Relaxed surfaces of MgP2O6 (C2/c)

Miller indices refer to the conventional cell with roughly a = 11.8 Å, b = 8.3 Å, c = 9.9 Å, beta = 119.0°. A slab's termination, or an adsorbate's site, needn't be the most stable one. Unless it was free, the lattice is the bulk crystal's, which may come from another functional.

A (11-1) slab (8 Mg, 48 O and 16 P atoms), relaxed in r2SCAN with the first 38 atoms held:
72
Lattice="7.1807 0 0 -1.5315 9.5902 0 0 0 29.0568" pbc="T T F"
Mg 6.441 1.55 11.418
O 0.208 7.249 11.506
O -1.183 9.331 11.843
O 3.258 4.486 11.952
O 4.932 0.401 12.372
O 0.356 4.957 12.418
P 3.445 0.515 12.569
Mg 1.609 3.396 12.631
Mg 4.434 8.191 12.631
P -0.226 6.277 12.694
O 2.863 1.835 12.845
O 5.467 6.391 12.89
O -0.039 2.306 13.31
O 2.87 7.052 13.419
Mg 3.959 5.242 13.845
O 1.48 9.133 13.757
O 0.413 6.926 14.009
O 5.105 3.639 14.136
P 1.799 7.657 14.294
P 6.266 2.797 14.437
O 2.183 4.25 14.453
O 4.801 8.797 14.515
O 5.756 1.55 15.287
O 0.013 3.538 15.514
P 6.414 0.137 15.65
O 4.446 5.883 15.666
O 1.992 7.701 15.747
P 1.556 3.857 15.763
O 0.776 0.455 15.899
O 2.213 2.444 16.126
O 1.637 4.787 16.898
P 1.703 1.197 16.976
O 4.255 9.334 16.96
P 4.638 5.927 17.119
O 2.865 0.355 17.277
O 6.025 6.658 17.404
Mg 2.479 8.342 17.568
O 4.958 4.451 17.656
O 2.701 4.866 7.232
O 0.583 6.309 7.618
P 1.701 5.438 8.116
Mg -0.749 7.514 8.083
O 1.358 1.89 8.413
O 4.623 7.087 8.365
O 0.975 4.352 9.079
O 2.394 6.351 9.311
P 1.516 2.893 9.455
O -0.294 8.669 9.527
P 3.913 6.631 9.601
O 3.08 3.179 9.775
O 4.571 5.191 9.944
O 0.902 2.578 10.825
P 4.044 3.936 10.771
O 4.003 7.534 10.779
O 5.19 3.024 11.014
P -0.096 8.719 10.986
O 1.278 9.456 11.252
O 0.833 1.752 18.046
O 3.554 6.561 17.997
Mg 6.492 0.812 18.639
O 0.942 7.284 18.601
Mg 1.953 5.277 18.724
P -0.571 7.385 18.742
O 5.147 2.201 18.791
O -1.165 8.743 18.897
P 4.569 3.573 18.975
O 3.103 3.718 19.143
O 0.495 4.646 19.776
O 6.074 6.554 19.947
O 5.244 4.257 20.217
P -0.634 5.122 20.632
O -0.569 5.264 22.071

A (100) slab (8 Mg, 48 O and 16 P atoms), relaxed in r2SCAN with the first 26 atoms held:
72
Lattice="8.2596 0 0 0 9.9826 0 0 0 25.5876" pbc="T T F"
O 1.992 1.094 10.732
O 6.268 6.085 10.732
O 5.014 3.91 11.004
O 3.245 8.901 11.004
O 5.337 0.159 11.709
O 2.923 5.15 11.709
O 0.668 2.9 12.297
P 4.05 4.152 12.251
O 7.592 7.892 12.297
P 4.21 9.143 12.251
O 3.473 2.852 12.621
O 4.786 7.844 12.621
Mg 2.065 1.425 12.794
Mg 6.195 6.416 12.794
O 7.603 4.989 12.966
O 0.656 9.98 12.966
P 8.18 3.689 13.337
O 4.798 4.941 13.291
P 0.08 8.681 13.337
O 3.462 9.932 13.291
O 7.053 2.691 13.878
O 1.207 7.682 13.878
O 0.885 3.932 14.584
O 7.375 8.923 14.584
O 2.138 1.756 14.856
O 6.121 6.747 14.856
O 3.393 4.875 7.043
O 4.872 0.31 7.22
O 4.816 6.883 7.715
O 3.272 2.258 7.946
Mg 5.291 8.606 7.95
P 4.133 5.584 8.06
P 4.024 1.059 8.214
O 5.357 4.727 8.715
O 3.045 9.811 8.767
O 3.28 5.942 9.399
O 4.993 1.234 9.533
O 6.249 8.986 9.634
O 1.871 3.849 9.813
O 0.996 8.883 9.845
O 7.286 3.872 9.945
P 6.079 4.699 10.108
P 2.189 9.718 10.102
P 6.074 0.381 10.302
Mg 0.457 2.588 10.339
P 2.162 5.224 10.276
Mg 7.904 7.504 10.387
O 7.316 1.138 10.506
O 1.039 6.18 10.452
O 5.169 1.661 15.136
O 3.186 6.704 15.082
Mg 3.774 0.337 15.201
Mg 4.587 5.253 15.248
P 6.292 2.617 15.311
P 1.944 7.46 15.286
P 1.949 3.142 15.48
P 6.319 8.105 15.486
O 3.156 3.969 15.642
O 5.126 8.941 15.743
O 6.001 3.992 15.775
O 2.119 8.838 15.953
O 0.864 6.608 16.054
O 7.41 1.899 16.189
O 7.175 8.013 16.821
O 1.227 3.114 16.872
P 8.154 6.782 17.374
P 0.003 2.258 17.528
O 7.401 5.583 17.642
Mg 1.161 9.218 17.637
O 0.686 0.958 17.873
O 0.742 7.531 18.368
O 7.522 2.966 18.545

A (001) slab (8 Mg, 48 O and 16 P atoms), relaxed in r2SCAN with the first 36 atoms held:
72
Lattice="7.1807 0 0 -2.4304 6.7569 0 0 0 31.2989" pbc="T T F"
O 2.286 2.239 11.525
O 3.861 4.768 11.658
O -0.863 4.18 11.788
P 2.093 0.935 12.166
Mg 2.297 5.957 12.369
P 4.932 4.223 12.571
O 0.707 0.978 12.949
O 3.163 0.39 13.079
O 4.739 2.919 13.213
O 1.93 4.494 13.701
O 5.251 5.323 13.692
O 5.761 0.182 13.9
P 0.068 0.05 14.085
Mg 4.252 1.526 14.551
P 1.849 3.846 15.017
O 2.476 2.491 15.202
O 0.65 0.346 15.401
O 0.306 3.752 15.41
O 5.398 2.456 15.889
O 3.551 0.117 16.022
O 2.506 4.761 16.152
P -0.621 3.078 16.531
Mg 1.903 1.186 16.733
P 1.996 6.051 16.936
O -1.131 4.368 17.314
O 0.254 2.256 17.444
O 3.158 6.674 17.577
O 3.156 2.027 18.065
O 1.069 5.378 18.057
O -1.101 6.639 18.265
P -0.474 5.284 18.45
Mg 6.734 0.846 18.916
P 3.738 2.323 19.381
O 5.226 2.191 19.567
O 3.305 3.806 19.774
O -0.555 4.636 19.766
O 3.173 6.389 6.225
O -0.562 2.737 7.436
P 3.576 6.374 7.615
O 0.257 0.408 7.865
Mg 5.281 3.906 8.179
P 0.331 1.934 8.332
O 3.732 5.044 8.35
O 4.995 0.472 8.553
O 1.694 2.415 8.651
O -0.693 4.837 9.329
O 4.441 2.665 9.543
P 5.215 1.389 9.823
O -0.427 1.785 9.775
Mg 2.679 3.541 10.085
P -0.181 5.103 10.679
O 1.301 4.928 10.857
O 4.943 0.684 11.08
O -0.63 6.58 11.051
O 3.836 6.203 20.287
O 0.644 1.953 20.387
O 3.113 1.422 20.528
P 3.591 4.891 20.905
Mg -0.907 3.136 21.102
P 1.734 1.484 21.323
O 2.233 4.976 21.707
O 4.676 4.311 21.795
O 1.629 0.172 21.971
O 2 2.592 22.409
O 5.994 1.716 22.512
O 0.071 4.203 22.621
P 1.566 4.066 22.894
Mg -1.432 5.493 23.02
P 5.628 0.686 23.519
O 4.272 6.463 23.863
O 4.306 0.649 24.13
O 2.106 4.344 24.206

A (11-2) slab (12 Mg, 72 O and 24 P atoms), relaxed in r2SCAN with the first 43 atoms held:
108
Lattice="7.1807 0 0 0.8989 13.8311 0 0 0 27.9936" pbc="T T F"
O 4.446 2.552 11.424
O 4.801 5.675 11.689
O 1.726 11.542 11.741
Mg 7.259 10.264 11.865
O 1.637 1.023 12.04
O 5.61 8.986 11.988
O 1.992 4.145 12.305
O 6.006 11.757 12.367
O 4.958 0.385 12.57
P 4.638 1.946 12.745
P 4.882 6.003 13.119
P 4.735 8.924 13.216
P 5.423 12.817 13.201
O 6.025 2.474 13.325
O 3.573 9.812 13.32
O 4.225 7.43 13.422
O 3.936 12.832 13.428
O 6.425 6.178 13.483
O 3.568 2.099 13.798
Mg 2.427 11.378 13.772
O 7.832 10.219 13.876
Mg 2.004 0.728 13.997
O 4.255 5.069 14.118
Mg 2.479 3.91 14.222
O 1.338 13.188 14.196
O 5.662 9.11 14.51
O 0.97 2.456 14.565
O 0.681 7.858 14.571
O 1.333 5.475 14.673
O 6.062 12.814 14.668
P 6.664 2.47 14.792
P 7.352 6.363 14.778
P 7.205 9.285 14.875
P 7.449 13.342 15.248
O 6.23 1.072 15.424
O 6.081 3.53 15.626
O 2.914 11.142 15.689
O 2.371 0.433 15.954
O 6.477 6.301 16.006
Mg 4.828 5.023 16.129
O 3.18 3.745 16.253
O 7.286 9.613 16.304
O 7.641 12.735 16.569
O 6.853 7.773 7.047
O 6.807 11.048 7.521
O 0.027 0.14 7.736
O 0.24 3.201 8.053
P 6.945 7.239 8.383
O 7.361 5.698 8.451
P 6.324 0.379 8.881
O 5.167 1.312 8.885
P 6.878 4.241 8.894
P 7.095 11.346 8.911
O 5.37 4.347 9.158
O 1.055 7.848 9.168
O 1.52 11.347 9.221
O 5.74 7.412 9.343
O 6.647 12.783 9.444
Mg 3.994 2.722 9.505
O 2.327 1.707 9.702
Mg 4.382 5.969 9.808
O 2.828 4.63 9.921
Mg 4.882 9.209 9.999
O 6.546 10.365 9.965
O 7.192 0.777 10.225
O 3.284 7.694 10.233
O 2.988 13.12 10.238
O 3.656 10.713 10.282
O 0.351 4.178 10.421
P 2.494 11.631 10.418
P 1.793 7.711 10.544
P 1.549 0.791 10.564
P 1.725 4.717 10.957
O 1.404 6.291 11.165
O 1.315 8.718 11.518
O 3.579 6.528 16.64
O 3.49 8.998 16.949
P 3.136 10.558 17.018
P 2.525 0.746 17.375
P 3.085 7.568 17.544
P 2.43 3.693 17.558
O 4.508 11.133 17.648
O 4.089 0.757 17.718
O 1.949 2.173 17.792
O 1.27 4.578 17.803
Mg 7.211 6.104 17.862
O 1.599 7.607 17.865
O 5.55 4.959 18.112
Mg 7.663 9.3 18.121
O 2.053 10.711 18.094
Mg 0.905 12.496 18.348
O 2.753 13.646 18.416
O 5.539 2.542 18.682
O 6.297 7.889 18.681
O 3.414 3.881 18.792
O 6.681 10.949 18.891
P 4.991 1.114 19.021
O 3.801 7.454 18.959
O 6.12 0.149 19.093
P 5.177 10.969 19.09
P 4.983 4.01 19.154
O 4.699 9.59 19.634
P 5.127 8.014 19.666
O 4.651 12.002 20.021
O 4.036 1.148 20.185
Mg 3.643 13.59 20.194
O 5.195 4.239 20.568
O 5.265 7.543 21.025
